Relaxed crystal structures

CoSc7I12 (R-3), relaxed in r2SCAN+U:
{"group": "R-3", "cell": {"a": 15.038, "c": 10.335}, "sites": [["Co", "3a", 0, 0, 0], ["Sc", "3b", 0, 0, 0.5], ["Sc", "18f", 0.0419, 0.1494, 0.8692], ["I", "18f", 0.0251, 0.5879, 0.6611], ["I", "18f", 0.0507, 0.1747, 0.3347]]}

CoI2 (P-3m1), relaxed in r2SCAN+U:
{"group": "P-3m1", "cell": {"a": 4.072, "c": 6.97}, "sites": [["Co", "1a", 0, 0, 0], ["I", "2d", "1/3", "2/3", 0.2243]]}

CoI2 (I-43m), relaxed in r2SCAN+U:
{"group": "I-43m", "cell": {"a": 12.151}, "sites": [["Co", "12d", 0.25, 0.5, 0], ["I", "24g", 0.1309, 0.1309, 0.377]]}

Rb2CoI4 (Fd-3m), relaxed in r2SCAN+U:
{"group": "Fd-3m", "origin": 2, "cell": {"a": 13.808}, "sites": [["Co", "8a", 0.125, 0.125, 0.125], ["Rb", "16d", 0.5, 0.5, 0.5], ["I", "32e", 0.2353, 0.2353, 0.2353]]}

CoI2 (I-4), relaxed in r2SCAN+U:
{"group": "I-4", "cell": {"a": 9.924, "c": 17.389}, "sites": [["Co", "2c", 0, 0.5, 0.25], ["Co", "8g", 0.0824, 0.1905, 0.0832], ["I", "8g", 0.2884, 0.1147, -0.0008], ["I", "4e", 0, 0, 0.1754], ["I", "8g", 0.1877, 0.384, 0.1674]]}

Cd4CoI10 (I-4), relaxed in r2SCAN+U:
{"group": "I-4", "cell": {"a": 10.165, "c": 18.417}, "sites": [["Co", "2c", 0, 0.5, 0.25], ["Cd", "8g", 0.0811, 0.2015, 0.0844], ["I", "8g", 0.2996, 0.1268, -0.0005], ["I", "4e", 0, 0, 0.1785], ["I", "8g", 0.1914, 0.4033, 0.171]]}

CoI2 (C2), relaxed in r2SCAN+U:
{"group": "C2", "cell": {"a": 18.413, "b": 12.444, "c": 13.541, "beta": 127.82}, "sites": [["Co", "4c", -0.126, 0.1225, -0.1745], ["Co", "4c", 0.0644, -0.1129, -0.0812], ["Co", "4c", 0.104, -0.2456, -0.3623], ["I", "4c", -0.249, 0.2552, -0.3517], ["I", "4c", 0.1486, -0.2407, -0.1378], ["I", "4c", -0.0632, 0.0058, -0.2683], ["I", "4c", -0.2016, -0.0006, -0.1041], ["I", "2a", 0, 0.2517, 0], ["I", "2a", 0, -0.2436, 0], ["I", "2b", 0, -0.0825, 0.5], ["I", "2b", 0, -0.409, 0.5]]}

Hg4CoI10 (I-4), relaxed in r2SCAN+U:
{"group": "I-4", "cell": {"a": 10.016, "c": 18.636}, "sites": [["Co", "2c", 0, 0.5, 0.25], ["Hg", "8g", 0.0789, 0.205, 0.0836], ["I", "8g", 0.3052, 0.1312, 0], ["I", "4e", 0, 0, 0.1782], ["I", "8g", 0.1961, 0.4081, 0.1715]]}
